Relaxed surfaces of Ga4V2O9 (P-3c1)

Miller indices refer to the conventional cell with roughly a = 5.1 Å, c = 13.8 Å. A slab's termination, or an adsorbate's site, needn't be the most stable one. Unless it was free, the lattice is the bulk crystal's, which may come from another functional.

A (01-12) slab with H2O added as an adsorbate (32 Ga, 2 H, 73 O and 16 V atoms), relaxed in r2SCAN+U with the first 36 atoms held:
123
Lattice="10.0378 0 0 0 16.1024 0 0 0 20.4666" pbc="T T F"
O 0.816 1.592 6.13
O 5.835 1.591 6.131
O 1.718 4.234 6.136
O 6.735 4.235 6.138
O 0.773 6.927 6.1
O 5.794 6.927 6.102
O 1.689 9.643 6.128
O 6.708 9.642 6.128
O 0.788 12.287 6.135
O 5.809 12.287 6.134
O 1.734 14.979 6.102
O 6.753 14.979 6.101
V 2.399 0.681 6.419
V 7.419 0.68 6.42
V 0.107 8.73 6.418
V 5.125 8.731 6.417
Ga 0.123 3.365 6.564
Ga 5.142 3.363 6.565
Ga 2.335 6.003 6.565
Ga 7.355 6.004 6.567
Ga 2.38 11.415 6.563
Ga 7.4 11.415 6.563
Ga 0.173 14.056 6.566
Ga 5.192 14.055 6.565
O 4.028 4.877 7.014
O 9.047 4.877 7.011
O 3.421 7.544 7.024
O 8.44 7.546 7.026
O 3.499 12.926 7.014
O 8.517 12.927 7.014
O 4.104 15.595 7.025
O 9.123 15.597 7.026
O 3.543 2.212 7.065
O 8.563 2.212 7.064
O 3.979 10.263 7.062
O 8.998 10.263 7.062
V 4.96 6.389 7.836
V 9.98 6.385 7.831
V 2.574 14.443 7.827
Ga 0.014 0.967 7.876
Ga 5.022 0.962 7.884
Ga 2.53 3.642 7.882
Ga 7.553 3.649 7.885
Ga 2.5 9.013 7.873
Ga 7.514 9.017 7.878
Ga 4.993 11.709 7.887
Ga 9.996 11.704 7.878
V 7.574 14.45 7.861
O 1.756 0.24 8.312
O 6.795 0.237 8.332
O 0.794 2.908 8.344
O 5.822 2.905 8.346
O 0.743 8.283 8.313
O 5.76 8.292 8.32
O 1.691 10.957 8.344
O 0.792 13.611 8.329
O 1.733 5.575 8.371
O 6.755 5.58 8.372
O 6.73 10.966 8.352
O 5.778 13.647 8.399
O 3.278 3.799 9.604
O 8.304 3.806 9.608
O 4.22 6.475 9.633
O 9.239 6.478 9.634
O 3.269 9.155 9.646
O 4.242 11.877 9.611
O 9.257 11.906 9.641
O 3.234 14.561 9.627
O 4.271 1.098 9.66
O 9.284 1.087 9.66
O 8.275 9.156 9.655
O 8.364 14.468 9.664
Ga 0.096 13.796 10.02
Ga 2.517 0.273 10.113
Ga 7.525 0.408 10.11
V 0.055 2.979 10.145
V 5.065 2.993 10.14
Ga 2.488 5.72 10.094
Ga 7.499 5.735 10.097
Ga 5.022 8.426 10.104
Ga 10.024 8.387 10.086
V 2.457 11.057 10.128
Ga 4.896 13.838 10.099
V 7.462 11.063 10.162
O 1.589 1.807 10.948
O 1.48 7.158 10.91
O 6.501 7.183 10.91
O 0.942 9.847 10.913
O 1.433 12.544 10.941
O 0.985 15.218 10.905
O 6.022 15.228 10.888
O 6.603 1.854 10.96
O 0.988 4.491 10.966
O 6.012 4.517 10.961
O 5.935 9.904 10.967
O 6.561 12.546 11.034
Ga 2.669 3.357 11.409
Ga 7.7 3.388 11.416
Ga 4.888 6.017 11.413
Ga 9.919 6.01 11.415
Ga 9.927 11.371 11.37
Ga 4.842 11.456 11.425
Ga 7.581 14.113 11.387
V 2.627 8.701 11.537
V 9.929 0.643 11.561
V 4.885 0.667 11.563
V 7.648 8.705 11.554
O 3.297 5.139 11.835
O 8.322 5.153 11.846
O 4.209 7.791 11.845
O 9.226 7.788 11.848
O 4.181 13.211 11.838
O 8.32 15.832 11.85
O 4.242 2.471 11.89
O 9.252 2.45 11.877
O 3.274 10.518 11.871
O 8.353 10.512 11.861
Ga 2.493 14.071 11.857
O 3.329 15.851 11.861
O 9.174 13.171 12.035
H 9.809 13.596 12.665
O 1.399 14.026 13.351
H 1.79 13.65 14.142

A (01-12) slab with H2O added as an adsorbate (32 Ga, 2 H, 73 O and 16 V atoms), relaxed in r2SCAN+U with the first 36 atoms held:
123
Lattice="10.0378 0 0 0 16.1024 0 0 0 20.4666" pbc="T T F"
O 0.816 1.592 6.13
O 5.835 1.591 6.131
O 1.718 4.234 6.136
O 6.735 4.235 6.138
O 0.773 6.927 6.1
O 5.794 6.927 6.102
O 1.689 9.643 6.128
O 6.708 9.642 6.128
O 0.788 12.287 6.135
O 5.809 12.287 6.134
O 1.734 14.979 6.102
O 6.753 14.979 6.101
V 2.399 0.681 6.419
V 7.419 0.68 6.42
V 0.107 8.73 6.418
V 5.125 8.731 6.417
Ga 0.123 3.365 6.564
Ga 5.142 3.363 6.565
Ga 2.335 6.003 6.565
Ga 7.355 6.004 6.567
Ga 2.38 11.415 6.563
Ga 7.4 11.415 6.563
Ga 0.173 14.056 6.566
Ga 5.192 14.055 6.565
O 4.028 4.877 7.014
O 9.047 4.877 7.011
O 3.421 7.544 7.024
O 8.44 7.546 7.026
O 3.499 12.926 7.014
O 8.517 12.927 7.014
O 4.104 15.595 7.025
O 9.123 15.597 7.026
O 3.543 2.212 7.065
O 8.563 2.212 7.064
O 3.979 10.263 7.062
O 8.998 10.263 7.062
V 4.959 6.395 7.84
V 9.977 6.394 7.836
V 2.566 14.44 7.835
V 7.586 14.442 7.837
Ga 0.011 0.963 7.875
Ga 5.029 0.962 7.876
Ga 2.534 3.649 7.881
Ga 7.553 3.649 7.882
Ga 2.503 9.017 7.879
Ga 7.508 9.013 7.878
Ga 4.988 11.698 7.882
Ga 10.01 11.699 7.881
O 1.769 0.238 8.321
O 6.788 0.239 8.322
O 0.8 2.905 8.342
O 5.82 2.907 8.345
O 0.737 8.289 8.31
O 5.752 8.29 8.327
O 1.705 10.96 8.342
O 6.726 10.954 8.346
O 1.727 5.577 8.368
O 6.75 5.58 8.373
O 0.773 13.632 8.372
O 5.795 13.631 8.372
O 3.283 3.807 9.605
O 8.302 3.81 9.605
O 4.216 6.474 9.641
O 9.208 6.507 9.642
O 3.246 9.151 9.65
O 4.248 11.858 9.606
O 9.257 11.856 9.604
O 3.308 14.531 9.634
O 8.329 14.529 9.635
O 4.279 1.096 9.656
O 9.297 1.092 9.657
O 8.27 9.138 9.665
Ga 2.521 0.366 10.101
Ga 7.537 0.368 10.102
V 0.055 2.987 10.138
V 5.074 2.996 10.141
Ga 2.481 5.74 10.088
Ga 7.476 5.736 10.103
Ga 4.973 8.429 10.115
Ga 10.031 8.418 10.082
V 2.454 11.027 10.145
V 7.468 11.044 10.143
Ga 0.025 13.785 10.095
Ga 5.04 13.784 10.093
O 1.456 7.169 10.873
O 6.49 7.177 10.934
O 0.9 9.886 10.942
O 1.033 15.222 10.916
O 6.053 15.222 10.912
O 1.594 1.836 10.95
O 6.613 1.842 10.952
O 0.982 4.502 10.951
O 6.001 4.516 10.967
O 5.938 9.884 10.961
O 1.513 12.556 10.96
O 6.539 12.554 10.969
Ga 2.679 3.377 11.406
Ga 7.703 3.379 11.41
Ga 4.875 6.028 11.431
Ga 9.907 6.011 11.386
Ga 4.845 11.432 11.415
Ga 9.866 11.435 11.41
Ga 2.63 14.067 11.413
Ga 7.651 14.071 11.413
V 9.927 0.649 11.559
V 4.907 0.652 11.557
V 2.561 8.708 11.637
V 7.63 8.703 11.561
O 8.318 5.149 11.843
O 4.228 13.206 11.84
O 9.242 13.199 11.844
O 3.324 15.844 11.847
O 8.342 15.844 11.85
O 4.242 2.457 11.877
O 9.261 2.455 11.878
O 3.281 5.146 11.85
O 4.183 7.787 11.853
O 9.253 7.8 11.929
O 3.285 10.52 11.867
O 8.309 10.496 11.878
H 0.5 8.251 13.021
O 1.4 8.464 13.399
H 1.646 7.738 13.98

A (01-12) slab with NH3 added as an adsorbate (32 Ga, 3 H, 1 N, 72 O and 16 V atoms), relaxed in r2SCAN+U with the first 36 atoms held:
124
Lattice="10.0378 0 0 0 16.1024 0 0 0 20.4666" pbc="T T F"
O 0.816 1.592 6.13
O 5.835 1.591 6.131
O 1.718 4.234 6.136
O 6.735 4.235 6.138
O 0.773 6.927 6.1
O 5.794 6.927 6.102
O 1.689 9.643 6.128
O 6.708 9.642 6.128
O 0.788 12.287 6.135
O 5.809 12.287 6.134
O 1.734 14.979 6.102
O 6.753 14.979 6.101
V 2.399 0.681 6.419
V 7.419 0.68 6.42
V 0.107 8.73 6.418
V 5.125 8.731 6.417
Ga 0.123 3.365 6.564
Ga 5.142 3.363 6.565
Ga 2.335 6.003 6.565
Ga 7.355 6.004 6.567
Ga 2.38 11.415 6.563
Ga 7.4 11.415 6.563
Ga 0.173 14.056 6.566
Ga 5.192 14.055 6.565
O 4.028 4.877 7.014
O 9.047 4.877 7.011
O 3.421 7.544 7.024
O 8.44 7.546 7.026
O 3.499 12.926 7.014
O 8.517 12.927 7.014
O 4.104 15.595 7.025
O 9.123 15.597 7.026
O 3.543 2.212 7.065
O 8.563 2.212 7.064
O 3.979 10.263 7.062
O 8.998 10.263 7.062
V 4.954 6.388 7.849
V 9.986 6.384 7.842
V 2.568 14.444 7.843
V 7.584 14.441 7.834
Ga 5.04 0.973 7.876
Ga 10.036 0.979 7.865
Ga 2.532 3.657 7.874
Ga 7.549 3.659 7.896
Ga 2.496 9.003 7.874
Ga 7.511 9.008 7.875
Ga 4.983 11.699 7.883
Ga 10.005 11.692 7.88
O 1.752 0.225 8.292
O 6.795 0.235 8.323
O 0.802 2.897 8.337
O 0.739 8.291 8.318
O 5.752 8.289 8.321
O 1.701 10.962 8.341
O 6.713 10.968 8.342
O 5.821 2.89 8.364
O 1.736 5.568 8.381
O 6.754 5.578 8.371
O 0.784 13.645 8.382
O 5.785 13.644 8.376
O 3.311 3.813 9.572
O 8.333 3.812 9.598
O 9.23 6.494 9.632
O 4.225 11.886 9.606
O 9.249 11.863 9.599
O 8.332 14.536 9.635
O 4.262 1.064 9.658
O 9.328 1.09 9.656
O 4.215 6.461 9.653
O 3.249 9.14 9.652
O 8.264 9.159 9.652
O 3.315 14.618 9.699
Ga 2.496 0.414 10.022
Ga 7.59 0.371 10.081
V 4.935 3.02 10.113
Ga 2.497 5.594 10.143
Ga 7.491 5.753 10.101
Ga 5.006 8.403 10.11
Ga 10.023 8.407 10.095
V 2.446 11.018 10.139
V 7.459 11.047 10.136
Ga 0.02 13.789 10.102
Ga 5.05 13.789 10.106
V 0.11 3.012 10.151
O 1.621 1.806 10.927
O 6.602 1.85 10.893
O 1.491 7.138 10.917
O 6.494 7.198 10.913
O 0.907 9.88 10.943
O 5.924 9.899 10.943
O 1.498 12.537 10.946
O 6.053 15.215 10.935
O 1 4.509 10.992
O 6.036 4.531 10.954
O 6.519 12.569 10.972
O 1.079 15.217 10.957
Ga 7.683 3.42 11.376
Ga 4.902 6.007 11.427
Ga 9.924 6.023 11.408
Ga 4.831 11.43 11.41
Ga 9.853 11.419 11.401
Ga 2.598 14.029 11.397
Ga 7.651 14.083 11.422
V 5.045 0.747 11.515
V 2.611 8.666 11.548
V 9.957 0.697 11.576
V 7.642 8.712 11.556
O 8.329 5.17 11.845
O 9.225 7.807 11.843
O 4.197 13.216 11.849
O 9.244 13.205 11.836
O 8.359 15.863 11.836
O 4.306 2.43 11.916
O 9.236 2.471 11.854
O 3.344 5.096 11.881
O 4.203 7.784 11.86
O 3.276 10.5 11.868
O 8.289 10.523 11.883
Ga 2.604 3.313 12.012
O 3.354 15.874 12.063
H 2.847 0.294 12.706
N 1.84 2.668 13.597
H 0.862 2.933 13.661
H 2.291 3.005 14.44

A (01-12) slab with NH3 added as an adsorbate (32 Ga, 3 H, 1 N, 72 O and 16 V atoms), relaxed in r2SCAN+U with the first 36 atoms held:
124
Lattice="10.0378 0 0 0 16.1024 0 0 0 20.4666" pbc="T T F"
O 0.816 1.592 6.13
O 5.835 1.591 6.131
O 1.718 4.234 6.136
O 6.735 4.235 6.138
O 0.773 6.927 6.1
O 5.794 6.927 6.102
O 1.689 9.643 6.128
O 6.708 9.642 6.128
O 0.788 12.287 6.135
O 5.809 12.287 6.134
O 1.734 14.979 6.102
O 6.753 14.979 6.101
V 2.399 0.681 6.419
V 7.419 0.68 6.42
V 0.107 8.73 6.418
V 5.125 8.731 6.417
Ga 0.123 3.365 6.564
Ga 5.142 3.363 6.565
Ga 2.335 6.003 6.565
Ga 7.355 6.004 6.567
Ga 2.38 11.415 6.563
Ga 7.4 11.415 6.563
Ga 0.173 14.056 6.566
Ga 5.192 14.055 6.565
O 4.028 4.877 7.014
O 9.047 4.877 7.011
O 3.421 7.544 7.024
O 8.44 7.546 7.026
O 3.499 12.926 7.014
O 8.517 12.927 7.014
O 4.104 15.595 7.025
O 9.123 15.597 7.026
O 3.543 2.212 7.065
O 8.563 2.212 7.064
O 3.979 10.263 7.062
O 8.998 10.263 7.062
V 4.958 6.389 7.842
V 9.981 6.39 7.839
V 2.566 14.442 7.835
V 7.584 14.442 7.835
Ga 0.007 0.97 7.871
Ga 5.024 0.969 7.875
Ga 2.537 3.654 7.904
Ga 7.549 3.652 7.889
Ga 2.497 9.013 7.874
Ga 7.515 9.015 7.875
Ga 4.987 11.701 7.881
Ga 10.007 11.701 7.88
O 1.759 0.234 8.314
O 6.781 0.237 8.317
O 0.812 2.903 8.339
O 0.738 8.29 8.319
O 5.757 8.288 8.32
O 1.701 10.959 8.342
O 6.719 10.96 8.342
O 5.824 2.903 8.353
O 1.744 5.57 8.375
O 6.759 5.568 8.375
O 0.772 13.629 8.371
O 5.791 13.632 8.372
O 8.333 3.785 9.612
O 4.215 6.467 9.638
O 9.216 6.485 9.625
O 4.237 11.863 9.604
O 9.256 11.861 9.605
O 3.303 14.532 9.636
O 8.322 14.53 9.634
O 4.259 1.083 9.652
O 9.273 1.101 9.65
O 3.278 3.78 9.655
O 3.249 9.153 9.651
O 8.269 9.157 9.655
Ga 2.498 0.38 10.092
Ga 7.509 0.374 10.097
V 0.053 2.988 10.125
V 5.013 2.984 10.132
Ga 2.48 5.689 10.121
Ga 7.48 5.744 10.109
Ga 5.006 8.426 10.101
Ga 10.03 8.432 10.098
V 2.447 11.05 10.139
V 7.467 11.051 10.137
Ga 0.018 13.784 10.091
Ga 5.039 13.791 10.093
O 1.561 1.834 10.923
O 6.589 1.863 10.931
O 0.994 4.551 10.941
O 1.478 7.184 10.904
O 6.494 7.195 10.914
O 0.91 9.902 10.949
O 5.932 9.901 10.946
O 1.014 15.227 10.905
O 6.044 15.235 10.91
O 6.037 4.536 10.966
O 1.509 12.568 10.965
O 6.528 12.568 10.963
Ga 7.689 3.394 11.417
Ga 4.902 6.025 11.415
Ga 9.909 6.034 11.385
Ga 4.84 11.437 11.41
Ga 9.859 11.437 11.414
Ga 2.627 14.078 11.409
Ga 7.644 14.074 11.409
V 9.905 0.654 11.526
V 2.619 8.704 11.547
V 4.881 0.668 11.553
Ga 2.639 3.381 11.642
V 7.639 8.718 11.557
O 4.207 7.808 11.847
O 9.222 7.804 11.845
O 4.22 13.208 11.844
O 9.236 13.207 11.845
O 8.329 15.852 11.846
O 4.255 2.443 11.927
O 9.264 2.47 11.945
O 3.323 5.17 11.877
O 8.332 5.155 11.856
O 3.279 10.515 11.875
O 8.296 10.522 11.884
O 3.298 15.852 11.858
H 0.669 3.048 13.14
N 1.645 3.239 13.412
H 1.702 4.108 13.929
H 1.994 2.483 13.991

A (01-12) slab with NH3 added as an adsorbate (32 Ga, 3 H, 1 N, 72 O and 16 V atoms), relaxed in r2SCAN+U with the first 36 atoms held:
124
Lattice="10.0378 0 0 0 16.1024 0 0 0 20.4666" pbc="T T F"
O 0.816 1.592 6.13
O 5.835 1.591 6.131
O 1.718 4.234 6.136
O 6.735 4.235 6.138
O 0.773 6.927 6.1
O 5.794 6.927 6.102
O 1.689 9.643 6.128
O 6.708 9.642 6.128
O 0.788 12.287 6.135
O 5.809 12.287 6.134
O 1.734 14.979 6.102
O 6.753 14.979 6.101
V 2.399 0.681 6.419
V 7.419 0.68 6.42
V 0.107 8.73 6.418
V 5.125 8.731 6.417
Ga 0.123 3.365 6.564
Ga 5.142 3.363 6.565
Ga 2.335 6.003 6.565
Ga 7.355 6.004 6.567
Ga 2.38 11.415 6.563
Ga 7.4 11.415 6.563
Ga 0.173 14.056 6.566
Ga 5.192 14.055 6.565
O 4.028 4.877 7.014
O 9.047 4.877 7.011
O 3.421 7.544 7.024
O 8.44 7.546 7.026
O 3.499 12.926 7.014
O 8.517 12.927 7.014
O 4.104 15.595 7.025
O 9.123 15.597 7.026
O 3.543 2.212 7.065
O 8.563 2.212 7.064
O 3.979 10.263 7.062
O 8.998 10.263 7.062
V 4.959 6.394 7.838
V 9.978 6.394 7.836
V 2.567 14.44 7.836
V 7.586 14.441 7.837
Ga 0.011 0.963 7.875
Ga 5.029 0.963 7.876
Ga 7.553 3.65 7.881
Ga 2.535 3.65 7.882
Ga 2.501 9.016 7.881
Ga 7.511 9.013 7.877
Ga 4.987 11.697 7.882
Ga 10.01 11.699 7.88
O 1.769 0.238 8.321
O 6.788 0.238 8.322
O 0.801 2.906 8.343
O 5.82 2.906 8.345
O 0.736 8.289 8.318
O 5.753 8.289 8.325
O 1.702 10.962 8.344
O 6.722 10.955 8.344
O 1.729 5.577 8.37
O 6.75 5.577 8.372
O 0.773 13.632 8.371
O 5.794 13.631 8.372
O 3.284 3.806 9.607
O 8.302 3.806 9.606
O 4.213 6.471 9.636
O 9.219 6.49 9.637
O 3.246 9.151 9.647
O 4.242 11.857 9.606
O 9.254 11.857 9.602
O 3.312 14.531 9.634
O 8.332 14.53 9.636
O 4.278 1.096 9.657
O 9.296 1.093 9.657
O 8.272 9.143 9.66
Ga 2.52 0.367 10.101
Ga 7.537 0.368 10.102
V 0.055 2.989 10.139
V 5.075 2.995 10.141
Ga 2.48 5.741 10.092
Ga 7.487 5.734 10.097
Ga 4.976 8.43 10.107
Ga 10.033 8.42 10.099
V 2.454 11.02 10.147
V 7.467 11.042 10.139
Ga 0.029 13.785 10.095
Ga 5.045 13.784 10.094
O 1.459 7.168 10.896
O 6.495 7.172 10.916
O 1.035 15.222 10.915
O 6.054 15.224 10.913
O 1.593 1.837 10.951
O 6.612 1.84 10.953
O 0.985 4.503 10.958
O 6.003 4.512 10.967
O 0.903 9.89 10.96
O 5.935 9.889 10.951
O 1.515 12.557 10.958
O 6.537 12.559 10.964
Ga 2.68 3.379 11.408
Ga 7.701 3.378 11.41
Ga 4.884 6.027 11.419
Ga 9.904 6.013 11.393
Ga 4.843 11.431 11.41
Ga 9.858 11.432 11.402
Ga 2.633 14.065 11.408
Ga 7.653 14.071 11.411
V 4.906 0.652 11.557
V 9.927 0.65 11.557
V 2.582 8.7 11.649
V 7.628 8.7 11.55
O 8.317 5.145 11.846
O 4.208 7.79 11.848
O 4.228 13.203 11.844
O 9.244 13.198 11.845
O 3.325 15.842 11.849
O 4.241 2.457 11.879
O 9.26 2.454 11.879
O 3.288 5.149 11.853
O 9.225 7.792 11.89
O 3.286 10.519 11.886
O 8.301 10.501 11.884
O 8.344 15.842 11.852
H 0.67 8.27 13.339
N 1.665 8.372 13.557
H 1.99 7.512 13.986
H 1.782 9.121 14.229

A (01-12) slab with NH3 added as an adsorbate (32 Ga, 3 H, 1 N, 72 O and 16 V atoms), relaxed in r2SCAN+U with the first 36 atoms held:
124
Lattice="10.0378 0 0 0 16.1024 0 0 0 20.4666" pbc="T T F"
O 0.816 1.592 6.13
O 5.835 1.591 6.131
O 1.718 4.234 6.136
O 6.735 4.235 6.138
O 0.773 6.927 6.1
O 5.794 6.927 6.102
O 1.689 9.643 6.128
O 6.708 9.642 6.128
O 0.788 12.287 6.135
O 5.809 12.287 6.134
O 1.734 14.979 6.102
O 6.753 14.979 6.101
V 2.399 0.681 6.419
V 7.419 0.68 6.42
V 0.107 8.73 6.418
V 5.125 8.731 6.417
Ga 0.123 3.365 6.564
Ga 5.142 3.363 6.565
Ga 2.335 6.003 6.565
Ga 7.355 6.004 6.567
Ga 2.38 11.415 6.563
Ga 7.4 11.415 6.563
Ga 0.173 14.056 6.566
Ga 5.192 14.055 6.565
O 4.028 4.877 7.014
O 9.047 4.877 7.011
O 3.421 7.544 7.024
O 8.44 7.546 7.026
O 3.499 12.926 7.014
O 8.517 12.927 7.014
O 4.104 15.595 7.025
O 9.123 15.597 7.026
O 3.543 2.212 7.065
O 8.563 2.212 7.064
O 3.979 10.263 7.062
O 8.998 10.263 7.062
V 4.959 6.39 7.836
V 9.979 6.39 7.834
V 7.582 14.443 7.844
Ga 0.015 0.962 7.874
Ga 5.025 0.961 7.878
Ga 2.536 3.647 7.881
Ga 7.554 3.648 7.881
Ga 2.497 9.014 7.872
Ga 7.514 9.015 7.873
Ga 4.988 11.706 7.881
Ga 10.003 11.704 7.877
V 2.568 14.443 7.852
O 1.769 0.238 8.319
O 6.788 0.237 8.322
O 0.804 2.909 8.341
O 5.823 2.907 8.344
O 0.739 8.287 8.317
O 5.757 8.288 8.319
O 1.697 10.954 8.339
O 6.721 10.958 8.341
O 1.733 5.58 8.371
O 6.754 5.58 8.373
O 0.777 13.63 8.362
O 5.782 13.639 8.383
O 9.284 1.104 9.65
O 3.287 3.807 9.603
O 8.309 3.808 9.604
O 4.215 6.478 9.635
O 9.234 6.481 9.635
O 4.24 11.858 9.603
O 9.245 11.871 9.599
O 8.348 14.525 9.64
O 4.276 1.093 9.659
O 3.255 9.146 9.652
O 8.266 9.145 9.654
O 3.27 14.534 9.678
Ga 2.52 0.321 10.118
Ga 7.53 0.369 10.103
V 0.055 2.996 10.131
V 5.074 2.994 10.138
Ga 2.479 5.732 10.096
Ga 7.497 5.74 10.096
Ga 5.009 8.418 10.1
Ga 10.023 8.411 10.095
V 2.45 11.047 10.127
V 7.462 11.047 10.138
Ga 0.061 13.802 10.086
Ga 4.996 13.806 10.105
O 1.592 1.838 10.943
O 1.473 7.173 10.912
O 6.49 7.177 10.915
O 0.917 9.879 10.934
O 1.498 12.549 10.914
O 6.056 15.226 10.909
O 1.018 15.254 10.909
O 6.617 1.846 10.951
O 0.991 4.513 10.959
O 6.011 4.513 10.96
O 5.929 9.89 10.955
O 6.556 12.555 10.966
Ga 2.68 3.373 11.404
Ga 7.702 3.386 11.411
Ga 4.888 6.019 11.413
Ga 9.912 6.02 11.413
Ga 4.846 11.432 11.404
Ga 9.87 11.423 11.368
Ga 7.659 14.067 11.399
V 9.915 0.675 11.54
V 2.618 8.707 11.548
V 4.911 0.662 11.555
V 7.64 8.707 11.555
Ga 2.596 14.064 11.614
O 3.298 5.146 11.843
O 8.317 5.154 11.843
O 4.246 13.191 11.845
O 4.247 2.467 11.881
O 9.263 2.471 11.891
O 4.198 7.792 11.851
O 9.22 7.792 11.852
O 3.274 10.517 11.886
O 8.315 10.509 11.87
O 9.265 13.204 11.885
O 8.347 15.84 11.858
O 3.34 15.865 11.884
H 0.65 13.712 13.137
N 1.639 13.843 13.406
H 1.968 13.013 13.886
H 1.738 14.638 14.026

A (01-12) slab (32 Ga, 72 O and 16 V atoms), relaxed in r2SCAN+U with the first 36 atoms held:
120
Lattice="10.0378 0 0 0 16.1024 0 0 0 20.4666" pbc="T T F"
O 0.816 1.592 6.13
O 5.835 1.591 6.131
O 1.718 4.234 6.136
O 6.735 4.235 6.138
O 0.773 6.927 6.1
O 5.794 6.927 6.102
O 1.689 9.643 6.128
O 6.708 9.642 6.128
O 0.788 12.287 6.135
O 5.809 12.287 6.134
O 1.734 14.979 6.102
O 6.753 14.979 6.101
V 2.399 0.681 6.419
V 7.419 0.68 6.42
V 0.107 8.73 6.418
V 5.125 8.731 6.417
Ga 0.123 3.365 6.564
Ga 5.142 3.363 6.565
Ga 2.335 6.003 6.565
Ga 7.355 6.004 6.567
Ga 2.38 11.415 6.563
Ga 7.4 11.415 6.563
Ga 0.173 14.056 6.566
Ga 5.192 14.055 6.565
O 4.028 4.877 7.014
O 9.047 4.877 7.011
O 3.421 7.544 7.024
O 8.44 7.546 7.026
O 3.499 12.926 7.014
O 8.517 12.927 7.014
O 4.104 15.595 7.025
O 9.123 15.597 7.026
O 3.543 2.212 7.065
O 8.563 2.212 7.064
O 3.979 10.263 7.062
O 8.998 10.263 7.062
V 4.96 6.391 7.836
V 9.979 6.391 7.837
V 2.567 14.441 7.837
V 7.586 14.442 7.838
Ga 0.011 0.964 7.876
Ga 5.03 0.963 7.877
Ga 2.534 3.649 7.882
Ga 7.553 3.649 7.883
Ga 2.495 9.014 7.875
Ga 7.513 9.015 7.875
Ga 4.989 11.7 7.881
Ga 10.007 11.7 7.881
O 1.77 0.238 8.322
O 6.789 0.238 8.322
O 0.801 2.907 8.343
O 5.82 2.906 8.344
O 0.736 8.288 8.321
O 5.754 8.29 8.32
O 1.703 10.957 8.343
O 6.722 10.956 8.342
O 1.732 5.58 8.373
O 6.752 5.579 8.373
O 0.774 13.631 8.373
O 5.794 13.631 8.372
O 3.283 3.805 9.605
O 8.303 3.804 9.605
O 4.214 6.479 9.635
O 9.233 6.477 9.635
O 4.241 11.856 9.605
O 9.259 11.855 9.606
O 3.311 14.529 9.635
O 8.331 14.528 9.636
O 4.28 1.094 9.657
O 9.298 1.094 9.657
O 3.244 9.148 9.656
O 8.263 9.145 9.656
Ga 2.521 0.368 10.102
Ga 7.539 0.369 10.103
V 0.057 2.993 10.141
V 5.076 2.994 10.142
Ga 2.481 5.737 10.096
Ga 7.497 5.735 10.097
Ga 5.001 8.421 10.102
Ga 10.022 8.42 10.101
V 2.447 11.045 10.141
V 7.467 11.043 10.14
Ga 0.027 13.785 10.096
Ga 5.045 13.785 10.095
O 1.47 7.172 10.916
O 6.489 7.172 10.914
O 1.036 15.222 10.915
O 6.054 15.223 10.914
O 1.595 1.838 10.952
O 6.614 1.839 10.954
O 0.989 4.508 10.964
O 6.007 4.51 10.962
O 0.909 9.89 10.953
O 5.929 9.889 10.952
O 1.516 12.559 10.962
O 6.535 12.559 10.963
Ga 2.681 3.379 11.411
Ga 7.702 3.379 11.412
Ga 4.89 6.022 11.415
Ga 9.91 6.019 11.412
Ga 4.844 11.431 11.411
Ga 9.859 11.43 11.412
Ga 2.634 14.071 11.414
Ga 7.653 14.071 11.414
V 4.909 0.652 11.56
V 9.928 0.652 11.559
V 2.614 8.704 11.558
V 7.634 8.702 11.559
O 3.299 5.147 11.842
O 8.317 5.148 11.842
O 9.217 7.79 11.848
O 4.226 13.199 11.842
O 9.245 13.199 11.843
O 3.327 15.843 11.849
O 8.345 15.843 11.849
O 4.242 2.456 11.877
O 9.262 2.455 11.878
O 4.198 7.793 11.852
O 3.28 10.508 11.874
O 8.299 10.506 11.876
